Relaxed crystal structures

W3MoSe8 (P-6m2), relaxed in vdW-DF-cx:
{"group": "P-6m2", "cell": {"a": 3.281, "c": 25.944}, "sites": [["W", "1a", 0, 0, 0], ["W", "2h", "1/3", "2/3", 0.2504], ["Mo", "1b", 0, 0, 0.5], ["Se", "2g", 0, 0, 0.1854], ["Se", "2g", 0, 0, 0.3153], ["Se", "2h", "1/3", "2/3", 0.065], ["Se", "2h", "1/3", "2/3", 0.4354]]}

WMoS4 (P-6m2), relaxed in vdW-DF-cx:
{"group": "P-6m2", "cell": {"a": 3.152, "c": 12.318}, "sites": [["W", "1a", 0, 0, 0], ["Mo", "1d", "1/3", "2/3", 0.5], ["S", "2h", "1/3", "2/3", 0.128], ["S", "2g", 0, 0, 0.3727]]}

WMoS8 (Amm2), relaxed in vdW-DF-cx:
{"group": "Amm2", "cell": {"a": 23.169, "b": 9.557, "c": 5.473}, "sites": [["W", "2a", 0, 0, 0], ["W", "4d", 0, 0.3336, -0.0004], ["S", "4c", 0.0678, 0, 0.3338], ["S", "8f", 0.0676, 0.333, 0.3335], ["Mo", "2b", 0.5, 0, 0.459], ["Mo", "4e", 0.5, 0.3336, 0.4594], ["S", "4c", 0.4325, 0, 0.1252], ["S", "8f", 0.4327, 0.333, 0.1254], ["S", "4c", 0.195, 0, 0.96], ["S", "8f", 0.2062, 0.1643, 0.2052], ["S", "8f", 0.2951, 0.1643, 0.2569], ["S", "4c", 0.3063, 0, 0.502]]}

W3Mo3S20 (Pm), relaxed in vdW-DF-cx:
{"group": "Pm", "cell": {"a": 5.42, "b": 22.067, "c": 5.467, "beta": 119.71}, "sites": [["W", "1a", 0, 0, 0], ["W", "1a", 0.3333, 0, 0.6649], ["W", "1a", 0.6679, 0, 0.3334], ["Mo", "1b", -0.0102, 0.5, -0.0247], ["Mo", "1b", 0.3237, 0.5, 0.6438], ["Mo", "1b", 0.6553, 0.5, 0.3087], ["S", "2c", 0.3345, 0.0711, -0.0012], ["S", "2c", 0.6679, 0.0716, 0.6665], ["S", "2c", 0.001, 0.0718, 0.3329], ["S", "2c", 0.3233, 0.4286, -0.0242], ["S", "2c", 0.6566, 0.4288, 0.6421], ["S", "2c", -0.0089, 0.4293, 0.31], ["S", "2c", 1.1107, 0.2128, -0.0013], ["S", "2c", 0.537, 0.2151, 0.318], ["S", "2c", 0.7658, 0.2885, 0.309], ["S", "2c", 0.8728, 0.2862, -0.0104]]}

WMoS8 (P1), relaxed in vdW-DF-cx:
{"group": "P1", "cell": {"a": 5.453, "b": 5.453, "c": 26.28, "alpha": 87.63, "beta": 92.85, "gamma": 120.09}, "sites": [["W", "1a", 0, 0, 0], ["W", "1a", 0.3335, 0.6652, -0.0003], ["W", "1a", 0.6681, 0.3333, -0.0002], ["Mo", "1a", 0.0699, 0.9309, 0.4197], ["Mo", "1a", 0.4026, 0.5978, 0.4197], ["Mo", "1a", 0.736, 0.2637, 0.4197], ["S", "1a", 0.3451, 0.9921, 0.0596], ["S", "1a", 0.6779, 0.6598, 0.06], ["S", "1a", 0.012, 0.3271, 0.0602], ["S", "1a", 0.3217, 0.0059, 0.94], ["S", "1a", 0.6567, 0.6726, 0.9397], ["S", "1a", 0.989, 0.3387, 0.9395], ["S", "1a", 0.3912, 0.9369, 0.3596], ["S", "1a", 0.7244, 0.6033, 0.3598], ["S", "1a", 0.0589, 0.2709, 0.3602], ["S", "1a", 0.4143, 0.9245, 0.4795], ["S", "1a", 0.7464, 0.591, 0.4791], ["S", "1a", 0.0808, 0.2576, 0.4797], ["S", "1a", 0.1455, 0.9802, 0.1785], ["S", "1a", 0.5725, 0.2997, 0.1805], ["S", "1a", 0.813, 0.2839, 0.242], ["S", "1a", 0.9186, 0.9643, 0.24], ["S", "1a", 0.0978, 1.0076, 0.6593], ["S", "1a", 0.7723, 0.0946, 0.6579], ["S", "1a", 0.7659, 0.3526, 0.5976], ["S", "1a", 0.0951, 0.7678, 0.5994], ["S", "1a", 0.5241, 0.2413, 0.8207], ["S", "1a", 0.4256, 0.8199, 0.8193], ["S", "1a", 0.1683, 0.5831, 0.7589], ["S", "1a", 0.7518, 0.4955, 0.7601]]}

WMoS8 (P1), relaxed in vdW-DF-cx:
{"group": "P1", "cell": {"a": 5.461, "b": 6.304, "c": 13.495, "alpha": 96.94, "beta": 98.22, "gamma": 90.12}, "sites": [["W", "1a", 0, 0, 0], ["W", "1a", 0.5006, 0.2513, -0.0006], ["Mo", "1a", 0.0027, 0.5004, 0.0002], ["Mo", "1a", 0.5021, 0.7498, 0.0003], ["S", "1a", 0.3767, 1.0325, 0.118], ["S", "1a", 0.3779, 0.5304, 0.1189], ["S", "1a", 0.8755, 0.2807, 0.1186], ["S", "1a", 0.8764, 0.7804, 0.1183], ["S", "1a", 0.2925, -0.0313, 0.8823], ["S", "1a", 0.2929, 0.4704, 0.8812], ["S", "1a", 0.7926, 0.2199, 0.8812], ["S", "1a", 0.7931, 0.7191, 0.8813], ["S", "1a", 0.2212, 0.8999, 0.3329], ["S", "1a", 0.9414, -0.0313, 0.6399], ["S", "1a", 0.3465, 0.2493, 0.542], ["S", "1a", 0.845, 0.5946, 0.4341], ["S", "1a", 0.307, 0.0772, 0.6601], ["S", "1a", 0.9294, 0.6452, 0.5902], ["S", "1a", 0.5028, 0.0506, 0.4356], ["S", "1a", 1.1672, 0.5947, 0.3708]]}
